Relaxed crystal structures

MgNpRuO6 (Pmmm), relaxed in r2SCAN:
{"group": "Pmmm", "cell": {"a": 3.932, "b": 5.777, "c": 5.911}, "sites": [["Mg", "1a", 0, 0, 0], ["Np", "1g", 0, 0.5, 0.5], ["Ru", "1e", 0, 0.5, 0], ["O", "1f", 0.5, 0.5, 0], ["O", "1h", 0.5, 0.5, 0.5], ["O", "4u", 0, 0.2509, 0.2363]]}

MgNpRuO6 (P-31c), relaxed in r2SCAN:
{"group": "P-31c", "cell": {"a": 5.095, "c": 9.22}, "sites": [["Np", "2b", 0, 0, 0], ["Mg", "2c", "1/3", "2/3", 0.25], ["Ru", "2d", "2/3", "1/3", 0.25], ["O", "12i", 0.3439, 0.0138, 0.1304]]}

MgNpRuO6 (P-31c), relaxed in r2SCAN:
{"group": "P-31c", "cell": {"a": 5.105, "c": 9.4}, "sites": [["Np", "2b", 0, 0, 0], ["Mg", "2c", "1/3", "2/3", 0.25], ["Ru", "2d", "2/3", "1/3", 0.25], ["O", "12i", 0.352, 0.0172, 0.134]]}

MgNpRuO6 (P42nm), relaxed in r2SCAN:
{"group": "P4_2nm", "cell": {"a": 4.729, "c": 9.441}, "sites": [["Np", "2a", 0, 0, 0], ["Mg", "2a", 0, 0, 0.3357], ["Ru", "2a", 0, 0, 0.67], ["O", "4c", 0.3071, 0.3071, 0.0057], ["O", "4c", 0.3043, 0.3043, 0.3291], ["O", "4c", 0.2912, 0.2912, 0.668]]}

MgNpTiO6 (P42nm), relaxed in r2SCAN:
{"group": "P4_2nm", "cell": {"a": 4.752, "c": 9.353}, "sites": [["Np", "2a", 0, 0, 0], ["Mg", "2a", 0, 0, 0.3341], ["Ti", "2a", 0, 0, 0.6633], ["O", "4c", 0.3085, 0.3085, 0.0069], ["O", "4c", 0.3126, 0.3126, 0.3254], ["O", "4c", 0.2959, 0.2959, 0.6631]]}

MgNpTiO6 (P-31c), relaxed in r2SCAN:
{"group": "P-31c", "cell": {"a": 5.081, "c": 9.168}, "sites": [["Np", "2b", 0, 0, 0], ["Mg", "2c", "1/3", "2/3", 0.25], ["Ti", "2d", "2/3", "1/3", 0.25], ["O", "12i", 0.3424, 0.0177, 0.1309]]}

MgNpRuO6 (Cmm2), relaxed in r2SCAN:
{"group": "Cmm2", "cell": {"a": 6.479, "b": 6.627, "c": 19.614}, "sites": [["Np", "2a", 0, 0, 0], ["Np", "2a", 0, 0, 0.1758], ["Np", "2a", 0, 0, 0.3514], ["Np", "2a", 0, 0, 0.5271], ["Mg", "2b", 0, 0.5, 0.0898], ["Mg", "2b", 0, 0.5, 0.2639], ["Mg", "2b", 0, 0.5, 0.4379], ["Mg", "2b", 0, 0.5, 0.6068], ["Ru", "2a", 0, 0, 0.6855], ["Ru", "2b", 0, 0.5, 0.7616], ["Ru", "2a", 0, 0, 0.8407], ["Ru", "2b", 0, 0.5, 0.918], ["O", "4d", 0.3062, 0, 1.0007], ["O", "4d", 0.2969, 0, 0.1749], ["O", "4d", 0.2969, 0, 0.3501], ["O", "4d", 0.2979, 0, 0.5243], ["O", "4e", 0, 0.1927, 0.0858], ["O", "4e", 0, 0.1934, 0.2617], ["O", "4e", 0, 0.1935, 0.4373], ["O", "4e", 0, 0.2008, 0.6122], ["O", "4d", 0.2935, 0, 0.692], ["O", "4e", 0, 0.1967, 0.7649], ["O", "4d", 0.3038, 0, 0.8408], ["O", "4e", 0, 0.2073, 0.9156]]}

MgNpRuO6 (P321), relaxed in r2SCAN:
{"group": "P321", "cell": {"a": 8.792, "c": 4.707}, "sites": [["Ru", "1a", 0, 0, 0], ["Ru", "2d", "1/3", "2/3", 0.4929], ["Np", "3e", 0.354, 0, 0], ["Mg", "3f", 0.691, 0, 0.5], ["O", "6g", 0.1009, 0.2183, 0.2254], ["O", "6g", 0.4572, 0.8823, 0.2577], ["O", "6g", 0.766, 0.5486, 0.2765]]}

MgNpRuO6 (P-1), relaxed in r2SCAN:
{"group": "P-1", "cell": {"a": 5.624, "b": 4.651, "c": 16.094, "alpha": 91.09, "beta": 88.94, "gamma": 90.64}, "sites": [["Ru", "2i", 0.8517, 0.0179, 0.0796], ["Ru", "2i", 0.3414, 0.5031, 0.0724], ["Np", "2i", 0.5418, 0.0061, 0.238], ["Mg", "2i", 0.0341, 0.5018, 0.2414], ["Np", "2i", 0.1835, 0.0004, 0.4134], ["Mg", "2i", 0.6819, 0.5006, 0.4124], ["O", "2i", 0.065, 0.3024, 0.1224], ["O", "2i", 0.6411, 0.7135, 0.0335], ["O", "2i", 0.5612, 0.224, 0.1194], ["O", "2i", 0.1307, 0.8009, 0.0305], ["O", "2i", 0.7322, 0.3056, 0.2916], ["O", "2i", 0.3344, 0.6969, 0.1859], ["O", "2i", 0.2413, 0.1941, 0.2909], ["O", "2i", 0.8417, 0.8155, 0.1891], ["O", "2i", 0.3733, 0.2972, 0.4646], ["O", "2i", 0.993, 0.7043, 0.3625], ["O", "2i", 0.879, 0.1936, 0.465], ["O", "2i", 0.4871, 0.809, 0.3595]]}

MgNpRuO6 (P-1), relaxed in r2SCAN:
{"group": "P-1", "cell": {"a": 5.61, "b": 4.696, "c": 8.014, "alpha": 91.63, "beta": 88.03, "gamma": 91.02}, "sites": [["Ru", "1a", 0, 0, 0], ["Ru", "1e", 0.5, 0.5, 0], ["Np", "2i", 0.6804, 0.0041, 0.3235], ["Mg", "2i", 0.1712, 0.4924, 0.3268], ["O", "2i", 0.2151, 0.2871, 0.0905], ["O", "2i", 0.7137, 0.2178, 0.0838], ["O", "2i", 0.8679, 0.3037, 0.4302], ["O", "2i", 0.4781, 0.6851, 0.2276], ["O", "2i", 0.3763, 0.1859, 0.4309], ["O", "2i", 0.9796, 0.811, 0.2229]]}

MgNpRuO6 (P-1), relaxed in r2SCAN:
{"group": "P-1", "cell": {"a": 5.629, "b": 4.62, "c": 24.273, "alpha": 91.03, "beta": 89.77, "gamma": 90.54}, "sites": [["Ru", "1a", 0, 0, 0], ["Ru", "1e", 0.5, 0.5, 0], ["Ru", "2i", 0.6889, 0.02, 0.1039], ["Ru", "2i", 0.1781, 0.51, 0.1015], ["Np", "2i", 0.3854, 0.0098, 0.2102], ["Np", "2i", 0.0359, 0.0034, 0.3268], ["Np", "2i", 0.6783, 0.0014, 0.4422], ["Mg", "2i", 0.8767, 0.5045, 0.2124], ["Mg", "2i", 0.5344, 0.5037, 0.3263], ["Mg", "2i", 0.1785, 0.5014, 0.4423], ["O", "2i", 0.2028, 0.3098, 0.0294], ["O", "2i", 0.7098, 0.2004, 0.0307], ["O", "2i", 0.904, 0.3052, 0.1333], ["O", "2i", 0.474, 0.7154, 0.0718], ["O", "2i", 0.401, 0.2265, 0.1307], ["O", "2i", 0.9724, 0.8089, 0.0726], ["O", "2i", 0.5785, 0.3093, 0.2457], ["O", "2i", 0.1744, 0.6995, 0.1771], ["O", "2i", 0.0875, 0.1977, 0.2454], ["O", "2i", 0.6804, 0.8161, 0.1766], ["O", "2i", 0.2276, 0.3017, 0.3606], ["O", "2i", 0.8429, 0.7067, 0.2929], ["O", "2i", 0.7341, 0.1964, 0.3613], ["O", "2i", 0.3375, 0.813, 0.2912], ["O", "2i", 0.8704, 0.2986, 0.4763], ["O", "2i", 0.486, 0.7046, 0.4079], ["O", "2i", 0.3764, 0.1938, 0.4769], ["O", "2i", 0.9807, 0.809, 0.4077]]}

MgNpTiO6 (P-1), relaxed in r2SCAN:
{"group": "P-1", "cell": {"a": 5.646, "b": 4.645, "c": 16.061, "alpha": 90.66, "beta": 89.72, "gamma": 90.24}, "sites": [["Ti", "2i", 0.8733, 0.0229, 0.0815], ["Ti", "2i", 0.3383, 0.494, 0.0697], ["Np", "2i", 0.5371, 0.01, 0.2391], ["Mg", "2i", 0.0321, 0.5078, 0.2395], ["Np", "2i", 0.1805, 0.0024, 0.4133], ["Mg", "2i", 0.6798, 0.5028, 0.4129], ["O", "2i", 0.0839, 0.2978, 0.1235], ["O", "2i", 0.6345, 0.6968, 0.0293], ["O", "2i", 0.5835, 0.2139, 0.1208], ["O", "2i", 0.1343, 0.8002, 0.0306], ["O", "2i", 0.7276, 0.3065, 0.2911], ["O", "2i", 0.345, 0.7048, 0.1891], ["O", "2i", 0.2347, 0.2003, 0.2931], ["O", "2i", 0.8409, 0.8237, 0.1843], ["O", "2i", 0.3714, 0.2972, 0.4649], ["O", "2i", 0.9889, 0.709, 0.3616], ["O", "2i", 0.8767, 0.1952, 0.4658], ["O", "2i", 0.4855, 0.8127, 0.3596]]}

MgNpRuO6 (P21), relaxed in r2SCAN:
{"group": "P2_1", "cell": {"a": 14.41, "b": 4.77, "c": 6.292, "beta": 91.99}, "sites": [["Ru", "2a", 0.074, 0.5, 0.1229], ["Ru", "2a", 0.0736, 0.498, 0.6314], ["Np", "2a", 0.2363, 0.0064, 0.3917], ["Mg", "2a", 0.2341, -0.0045, 0.8864], ["Np", "2a", 0.4124, 0.5059, 0.1315], ["Mg", "2a", 0.4105, 0.5091, 0.6317], ["O", "2a", 0.1711, 0.1997, 0.1417], ["O", "2a", 0.9848, 0.8076, 0.1229], ["O", "2a", 0.171, 0.206, 0.6394], ["O", "2a", 0.9852, 0.8061, 0.6239], ["O", "2a", 0.3461, 0.3064, 0.3892], ["O", "2a", 0.1344, 0.6755, 0.3836], ["O", "2a", 0.3477, 0.3171, 0.904], ["O", "2a", 0.1346, 0.6763, 0.8837], ["O", "2a", 0.523, 0.2064, 0.1264], ["O", "2a", 0.3021, 0.8136, 0.1401], ["O", "2a", 0.5229, 0.1958, 0.6405], ["O", "2a", 0.3021, 0.8165, 0.6245]]}

MgNpRuO6 (Pmmn), relaxed in r2SCAN:
{"group": "Pmmn", "origin": 2, "cell": {"a": 6.489, "b": 6.621, "c": 19.6}, "sites": [["Mg", "2a", 0.25, 0.25, 0.0001], ["Mg", "2a", 0.25, 0.25, 0.1736], ["Mg", "2a", 0.25, 0.25, 0.3441], ["Mg", "2a", 0.25, 0.25, 0.8257], ["Np", "2b", 0.25, 0.75, 0.0889], ["Np", "2b", 0.25, 0.75, 0.2654], ["Np", "2b", 0.25, 0.75, 0.7382], ["Np", "2b", 0.25, 0.75, 0.9133], ["Ru", "2a", 0.25, 0.25, 0.4974], ["Ru", "2a", 0.25, 0.25, 0.6542], ["Ru", "2b", 0.25, 0.75, 0.4223], ["Ru", "2b", 0.25, 0.75, 0.5771], ["O", "4e", 0.25, 0.5414, 0.6517], ["O", "4e", 0.25, 0.5534, 0.4992], ["O", "4e", 0.25, 0.5496, 0.3476], ["O", "4e", 0.25, 0.5566, 0.0008], ["O", "4e", 0.25, 0.5566, 0.8259], ["O", "4e", 0.25, 0.5571, 0.1775], ["O", "4f", 0.045, 0.25, 0.2606], ["O", "4f", 0.0448, 0.25, 0.4263], ["O", "4f", 0.046, 0.25, 0.9119], ["O", "4f", 0.0473, 0.25, 0.0871], ["O", "4f", 0.0535, 0.25, 0.5763], ["O", "4f", 0.0599, 0.25, 0.7366]]}
